Relaxed surfaces of BaPd3Ag2 (Cmmm)

Miller indices refer to the conventional cell with roughly a = 5.7 Å, b = 9.7 Å, c = 4.4 Å. A slab's termination, or an adsorbate's site, needn't be the most stable one. Unless it was free, the lattice is the bulk crystal's, which may come from another functional.

A (110) slab (12 Ag, 6 Ba and 18 Pd atoms), relaxed in r2SCAN:
36
Lattice="7.1871 0 0 1.4895 7.0311 0 0 0 30.3525" pbc="T T F"
Ag 3.528 0.006 8.033
Ba 8.574 6.694 8.273
Pd 2.24 1.814 9.637
Pd 6.338 5.151 9.601
Ag 6.839 2.54 10.237
Pd 4.677 0.784 10.363
Pd 1.693 4.356 10.428
Ag 3.898 6.14 10.367
Pd 4.257 3.443 10.774
Pd 8.624 6.992 11.296
Ag 5.64 1.829 12.73
Ba 6.446 5.202 12.702
Ba 2.159 1.761 12.773
Ag 2.967 5.146 12.764
Pd 8.645 7.008 14.282
Pd 4.382 3.547 14.551
Ag 4.648 0.854 15.176
Pd 6.862 2.564 15.155
Ag 1.799 4.37 15.176
Pd 3.922 6.175 15.197
Pd 6.402 5.192 15.802
Pd 2.139 1.731 16.071
Ag 7.818 3.593 17.588
Ag 5.145 6.91 17.622
Ba 8.625 6.978 17.579
Ba 4.339 3.537 17.651
Pd 2.161 1.748 19.057
Pd 6.528 5.297 19.579
Pd 1.904 4.383 19.924
Pd 4.618 0.925 19.99
Ag 6.887 2.599 19.985
Ag 3.946 6.199 20.115
Pd 8.545 6.925 20.716
Pd 4.446 3.588 20.752
Ba 2.211 2.046 22.08
Ag 5.767 1.702 22.319

A (110) slab (6 Ag, 3 Ba and 9 Pd atoms), relaxed in r2SCAN with the first 6 atoms held:
18
Lattice="4.5249 0 0 0 5.5839 0 0 0 28.6963" pbc="T T F"
Pd 0 2.851 12.751
Ag 2.262 1.383 13.52
Pd 2.262 4.175 13.52
Pd 0 5.499 14.289
Ba 0 2.766 15.945
Ag 2.262 5.558 15.945
Pd 0 5.562 8.264
Ag 2.262 4.096 8.545
Pd 2.262 1.29 8.779
Pd 0 2.699 9.124
Ag 2.262 2.781 11.055
Ba 0 5.571 11.145
Pd 0 0.01 17.629
Pd 2.262 1.325 18.43
Ag 2.262 4.126 18.369
Pd 0 2.695 19.216
Ba 0 5.55 20.687
Ag 2.262 2.747 20.797

A (201) slab (20 Ag, 10 Ba and 30 Pd atoms), relaxed in r2SCAN:
60
Lattice="7.1871 0 0 -1.4001 14.3058 0 0 0 27.7205" pbc="T T F"
Pd -0.933 13.889 8.269
Ba 2.198 4.482 8.944
Ba 1.419 11.783 8.863
Ag 2.605 0.961 9.077
Ag 5.801 4.511 9.071
Ag 1.876 8.101 9.053
Ag 5.084 11.611 9.054
Pd 0.024 2.07 9.272
Pd 4.429 6.883 9.317
Pd -0.636 9.179 9.334
Pd 3.766 14.091 9.302
Pd 4.685 2.292 10.287
Pd 3.979 9.409 10.27
Pd 2.162 2.531 11.34
Pd 4.176 4.78 11.316
Pd 1.448 9.717 11.267
Pd 3.448 11.902 11.286
Ag 3.572 0.053 11.52
Ag 6.798 3.622 11.504
Ag 2.827 7.207 11.51
Ag 6.068 10.76 11.518
Ba -1.371 14.286 11.535
Ba 6.482 7.155 11.558
Pd 1.821 4.87 12.663
Pd 1.119 12.018 12.655
Pd 2.13 0.136 13.867
Ag 0.745 2.584 13.86
Ba 4.338 2.584 13.86
Pd 6.546 5.031 13.854
Ag 3.979 6.179 13.865
Pd 1.404 7.284 13.859
Ag 0.045 9.737 13.86
Ba 3.638 9.737 13.86
Pd 5.872 12.189 13.862
Ag 3.297 13.294 13.855
Pd 6.855 0.297 15.057
Pd 6.157 7.455 15.065
Ag 1.879 1.546 16.217
Ag 5.105 5.115 16.201
Ba 1.461 5.187 16.185
Ag 1.208 8.714 16.202
Ba 0.795 12.318 16.162
Ag 4.45 12.266 16.211
Pd 4.5 0.388 16.404
Pd 6.515 2.636 16.38
Pd 3.828 7.571 16.435
Pd 5.828 9.756 16.453
Pd 3.992 2.875 17.434
Pd 3.297 10.064 17.451
Pd 1.466 3.097 18.448
Pd 3.511 5.382 18.418
Pd 0.726 10.294 18.387
Pd 2.848 12.59 18.404
Ag 2.876 0.656 18.65
Ag 6.071 4.206 18.644
Ag 2.193 7.862 18.667
Ag 5.401 11.372 18.667
Ba 6.478 0.685 18.776
Ba 5.858 7.69 18.857
Pd 1.023 5.584 19.451

A (221) slab (20 Ag, 10 Ba and 30 Pd atoms), relaxed in r2SCAN:
60
Lattice="10.6338 0 0 -2.9046 10.7834 0 0 0 26.4884" pbc="T T F"
Ba 7.447 10.557 8.008
Ag 1.102 3.173 8.946
Pd 3.78 3.882 8.943
Ag 5.758 5.868 8.912
Ag -0.342 8.641 8.942
Pd 2.331 9.285 8.91
Ag 7.174 0.494 8.989
Pd 6.422 3.114 9.108
Pd 4.999 8.542 9.089
Pd 9.056 2.468 9.456
Pd 7.618 7.82 9.459
Ba 2.409 6.437 9.882
Ba 3.919 1.07 10.031
Pd 7.875 4.97 10.443
Pd 6.308 10.367 10.684
Ag 0.49 1.543 11.089
Pd -0.275 4.2 11.122
Ag -0.959 6.922 11.05
Pd -1.737 9.617 11.087
Ag 5.2 4.317 11.229
Ag 3.674 9.658 11.221
Pd 2.413 3.647 11.391
Pd 0.942 8.991 11.409
Ba 7.719 2.138 12.22
Ba 6.267 7.438 12.216
Pd 1.011 5.969 12.693
Pd 2.433 0.541 12.772
Ag 4.305 2.601 13.238
Pd 3.584 5.289 13.244
Ag 8.901 5.289 13.244
Pd 2.132 10.681 13.244
Ag 7.449 10.681 13.244
Ag 2.863 7.977 13.251
Pd 4.735 10.037 13.716
Pd 6.157 4.609 13.795
Ba 0.901 3.14 14.273
Ba -0.55 8.44 14.269
Pd 6.226 1.587 15.08
Pd 4.755 6.931 15.097
Ag 3.494 0.92 15.267
Ag 1.968 6.261 15.26
Pd 8.906 0.961 15.402
Ag 8.127 3.656 15.438
Pd 7.443 6.378 15.366
Ag 6.678 9.035 15.399
Pd 0.86 0.211 15.804
Pd -0.707 5.608 16.045
Ba 3.249 9.508 16.457
Ba 4.76 4.141 16.607
Pd -0.45 2.758 17.03
Pd -1.888 8.11 17.033
Pd 2.169 2.036 17.4
Pd 0.746 7.464 17.38
Ag 7.51 1.937 17.547
Pd 3.388 6.696 17.545
Ag 6.066 7.405 17.543
Ag -0.006 10.084 17.5
Pd 4.837 1.293 17.578
Ag 1.41 4.71 17.577
Ba 10.355 0.021 18.48

A (041) slab (20 Ag, 10 Ba and 30 Pd atoms), relaxed in r2SCAN:
60
Lattice="10.6338 0 0 2.9597 10.8227 0 0 0 26.4496" pbc="T T F"
Ba 3.029 10.813 8.062
Pd 5.221 1.457 8.843
Pd 6.759 6.901 8.893
Pd 2.551 2.016 9.006
Ag 7.919 2.205 8.975
Ag 8.702 4.877 8.986
Ag 9.482 7.596 8.979
Pd 4.159 7.787 9.01
Ag 10.157 10.303 8.964
Pd 10.556 2.857 9.4
Pd 12.098 8.413 9.388
Ba 5.202 4.401 9.776
Ba 6.835 9.755 10.025
Pd 9.175 0.394 10.739
Pd 10.663 5.801 10.741
Ag 1.929 3.841 11.026
Ag 2.666 6.537 11.021
Pd 6.525 1.118 11.126
Ag 1.206 1.118 11.161
Pd 8.051 6.528 11.179
Ag 3.439 9.244 11.162
Pd 3.903 1.888 11.359
Pd 5.366 7.203 11.375
Ba 9.171 3.351 12.171
Ba 10.658 8.668 12.185
Pd 3.857 4.769 12.806
Pd 5.323 10.177 12.956
Ag 5.05 0.073 13.225
Pd 10.367 0.073 13.225
Ag 5.796 2.79 13.2
Ag 6.53 5.484 13.225
Pd 11.847 5.484 13.225
Ag 7.263 8.178 13.25
Pd 7.737 0.791 13.494
Pd 9.203 6.2 13.644
Ba 2.402 2.3 14.265
Ba 3.889 7.618 14.279
Pd 7.694 3.765 15.074
Pd 9.157 9.081 15.091
Ag 9.62 1.725 15.287
Pd 5.009 4.441 15.271
Pd 6.535 9.85 15.323
Ag 11.854 9.85 15.288
Ag 10.394 4.432 15.428
Ag 11.131 7.127 15.424
Pd 2.397 5.168 15.709
Pd 3.885 10.575 15.711
Ba 6.225 1.214 16.425
Ba 7.858 6.568 16.673
Pd 2.504 8.112 17.05
Pd 0.962 2.555 17.062
Pd 8.901 3.182 17.439
Pd 10.509 8.952 17.444
Ag 2.903 0.666 17.485
Ag 3.578 3.373 17.471
Ag 4.358 6.091 17.464
Ag 5.141 8.764 17.475
Pd 6.301 4.067 17.557
Pd 7.839 9.512 17.607
Ba 10.031 0.155 18.387

A (100) slab (10 Ag, 5 Ba and 15 Pd atoms), relaxed in r2SCAN:
30
Lattice="4.5249 0 0 0 9.6564 0 0 0 29.8251" pbc="T T F"
Ag 2.262 2.625 7.937
Ba 0 0.01 9.341
Pd 0 3.376 9.277
Pd 2.262 4.851 9.508
Pd 0 6.287 9.56
Ag 2.262 2.376 10.688
Ag 2.262 7.272 10.675
Pd 0 8.092 11.996
Pd 0 1.477 12.089
Pd 2.262 9.637 12.07
Ba 0 4.778 12.163
Ag 2.262 2.373 13.506
Ag 2.262 7.25 13.508
Pd 0 3.24 14.913
Pd 2.262 4.812 14.913
Pd 0 6.368 14.913
Ba 0 9.624 14.913
Ag 2.262 2.373 16.319
Ag 2.262 7.25 16.318
Pd 0 1.477 17.736
Ba 0 4.778 17.662
Pd 0 8.092 17.829
Pd 2.262 9.637 17.755
Ag 2.262 2.376 19.137
Ag 2.262 7.272 19.151
Pd 2.262 4.851 20.317
Pd 0 6.287 20.265
Ba 0 0.01 20.484
Pd 0 3.376 20.548
Ag 2.262 2.625 21.888

A (001) slab (6 Ag, 3 Ba and 9 Pd atoms), relaxed in r2SCAN with the first 6 atoms held:
18
Lattice="5.5839 0 0 -2.7657 4.8508 0 0 0 27.1122" pbc="T T F"
Ag 2.792 0 12.425
Ag -1.383 2.425 12.425
Pd 1.409 2.425 12.425
Ba 0 0 14.687
Pd 2.733 1.656 14.687
Pd 0.085 3.195 14.687
Ag 2.792 0 7.926
Ag -1.383 2.425 7.926
Pd 1.409 2.425 7.945
Ba 0 0 10.066
Pd 2.724 1.662 10.188
Pd 0.094 3.189 10.188
Ag 2.792 0 16.92
Ag -1.383 2.425 16.92
Pd 1.409 2.425 16.985
Pd 2.826 1.602 19.156
Pd -0.008 3.248 19.156
Ba 0 0 19.374

A (111) slab (20 Ag, 10 Ba and 30 Pd atoms), relaxed in r2SCAN with the first 32 atoms held:
60
Lattice="7.1871 0 0 2.8896 10.3078 0 0 0 32.3441" pbc="T T F"
Pd 2.915 4.176 12.258
Pd 7.953 9.33 12.258
Ba 2.849 1.188 13.388
Ag 6.442 1.188 13.388
Pd 5.368 3.765 13.388
Ag 4.294 6.342 13.388
Ba 7.887 6.342 13.388
Pd 3.219 8.919 13.388
Pd 7.821 3.353 14.518
Pd 5.672 8.507 14.518
Ag 3.199 4.359 15.042
Ag 8.237 9.512 15.042
Pd 0.725 0.21 15.567
Pd 5.764 5.364 15.567
Ag 2.104 2.375 16.697
Ba 5.698 2.375 16.697
Pd 8.217 4.952 16.697
Ba 3.549 7.529 16.697
Ag 7.142 7.529 16.697
Pd 6.068 10.106 16.697
Pd 3.483 4.541 17.826
Pd 8.521 9.695 17.826
Ag 1.009 0.392 18.351
Ag 6.048 5.546 18.351
Pd 3.574 1.398 18.876
Pd 8.613 6.552 18.876
Pd 6.027 0.986 20.006
Ba 1.359 3.563 20.006
Ag 4.953 3.563 20.006
Pd 3.878 6.14 20.006
Ag 2.804 8.717 20.006
Ba 6.398 8.717 20.006
Pd 7.019 6.001 8.19
Ag 2.405 7.13 8.416
Ag 4.614 2.069 8.486
Pd 7.066 3.192 9.106
Pd 4.973 7.957 9.129
Ba 0.059 0.08 9.86
Ag 6.487 10.264 10.001
Pd 2.431 2.497 10.103
Ba 4.946 5.125 10.121
Ag 1.497 5.154 10.137
Pd 7.514 7.712 10.149
Pd 2.858 7.487 11.116
Pd 4.992 2.117 11.183
Ag 7.533 3.165 11.777
Ag 5.396 8.364 11.781
Pd 1.274 0.585 21.115
Pd 6.229 5.674 21.239
Ag 8.853 6.703 21.539
Ag 3.892 1.573 21.679
Pd 6.469 2.678 22.14
Pd 4.256 7.602 22.313
Pd 1.742 2.247 23.195
Pd 6.818 7.431 23.23
Ag 5.592 9.871 23.224
Ba 9.232 9.983 23.31
Ba 4.204 4.634 23.42
Ag 7.831 4.77 23.355
Pd 2.189 6.978 24.098

A (130) slab (20 Ag, 10 Ba and 30 Pd atoms), relaxed in r2SCAN:
60
Lattice="9.0498 0 0 0 9.7018 0 0 0 29.7595" pbc="T T F"
Ag 6.787 7.21 7.985
Pd 6.787 2.232 8.205
Ag 6.787 4.809 9.243
Ba 4.591 0.009 9.267
Ba 8.984 0.009 9.267
Ag 2.262 4.867 9.288
Pd 4.533 3.28 9.414
Pd 9.041 3.28 9.414
Pd 4.537 6.445 9.459
Pd 9.037 6.445 9.459
Pd 2.262 7.292 10.618
Ag 2.262 2.435 10.671
Pd 6.787 7.3 10.689
Ag 6.787 2.443 10.831
Pd 0.008 8.079 11.946
Pd 4.517 8.079 11.946
Ag 2.262 9.693 12.014
Pd 0.015 1.604 12.125
Pd 4.51 1.604 12.125
Ba 0.002 4.837 12.117
Ba 4.523 4.837 12.117
Ag 6.787 9.685 12.102
Ag 2.262 7.26 13.424
Pd 2.262 2.379 13.493
Pd 6.787 2.369 13.548
Ag 6.787 7.243 13.462
Pd 0.002 3.144 14.832
Pd 4.523 3.144 14.832
Ag 2.262 4.824 14.858
Ag 6.787 4.818 14.902
Pd 4.526 6.497 14.927
Pd 9.048 6.497 14.927
Ba 0 9.672 14.88
Ba 4.525 9.672 14.88
Pd 2.262 7.272 16.211
Ag 2.262 2.399 16.298
Ag 6.787 2.382 16.335
Pd 6.787 7.262 16.267
Ba 4.527 4.804 17.642
Ba 9.048 4.804 17.642
Pd 4.54 8.037 17.635
Pd 9.035 8.037 17.635
Ag 2.262 9.658 17.657
Ag 6.787 9.65 17.746
Pd 4.533 1.563 17.814
Pd 9.041 1.563 17.814
Ag 2.262 7.199 18.929
Pd 2.262 2.342 19.07
Pd 6.787 2.35 19.141
Ag 6.787 7.206 19.089
Pd 0.012 3.196 20.301
Pd 4.512 3.196 20.301
Pd 0.009 6.362 20.346
Pd 4.516 6.362 20.346
Ag 2.262 4.832 20.516
Ag 6.787 4.775 20.472
Ba 0.066 9.633 20.493
Ba 4.459 9.633 20.493
Pd 2.262 7.409 21.555
Ag 2.262 2.432 21.774

A (021) slab (20 Ag, 10 Ba and 30 Pd atoms), relaxed in r2SCAN:
60
Lattice="7.1871 0 0 -2.808 10.3303 0 0 0 32.308" pbc="T T F"
Pd -0.315 3.177 8.025
Pd 2.062 2.146 8.696
Pd 4.264 7.339 8.718
Ba 7.144 0.023 9.394
Ba 2.158 5.154 9.373
Ag 4.672 2.569 9.512
Ag 5.779 5.176 9.519
Ag -0.326 7.779 9.562
Ag 0.755 10.313 9.575
Pd 2.227 8.167 10.535
Pd 0.047 3.027 10.646
Pd 2.537 1.992 11.264
Pd 4.721 7.119 11.27
Pd 5.023 0.924 11.773
Pd 0.045 6.089 11.757
Ba 5.035 3.966 12.837
Ag 2.542 6.536 12.833
Ba 0.041 9.124 12.849
Ag 3.636 9.125 12.818
Ag 0.361 1.364 12.862
Ag 1.455 3.961 12.865
Pd 2.91 1.817 13.925
Pd 5.077 6.993 13.936
Pd 5.366 0.771 14.491
Pd 0.363 5.941 14.486
Pd 2.835 4.918 15.119
Pd -2.184 10.034 15.117
Ag 3.19 0.171 16.153
Ba 0.7 2.75 16.154
Ag 4.294 2.75 16.154
Ag 5.397 5.329 16.155
Ag -0.704 7.915 16.154
Ba 2.89 7.915 16.154
Pd 5.752 0.582 17.189
Pd 0.776 5.796 17.191
Pd 3.221 4.729 17.817
Pd -1.771 9.889 17.822
Pd 5.677 3.683 18.383
Pd 0.702 8.837 18.372
Ag -0.055 1.539 19.443
Ag 1.039 4.136 19.446
Ba 3.553 1.534 19.471
Ba -1.449 6.706 19.459
Ag 2.143 6.705 19.49
Ag 3.237 9.294 19.475
Pd 3.564 4.576 20.535
Pd -1.452 9.741 20.551
Pd 6.05 3.508 21.044
Pd 1.058 8.711 21.038
Pd 1.354 2.473 21.662
Pd 3.552 7.664 21.773
Ag 5.024 5.517 22.733
Ag -1.082 8.051 22.746
Ag 2.809 0.324 22.789
Ag 3.915 2.931 22.796
Ba 6.429 0.346 22.935
Ba 1.443 5.477 22.914
Pd -0.662 3.353 23.612
Pd 1.515 8.491 23.59
Pd 1.715 2.322 24.283
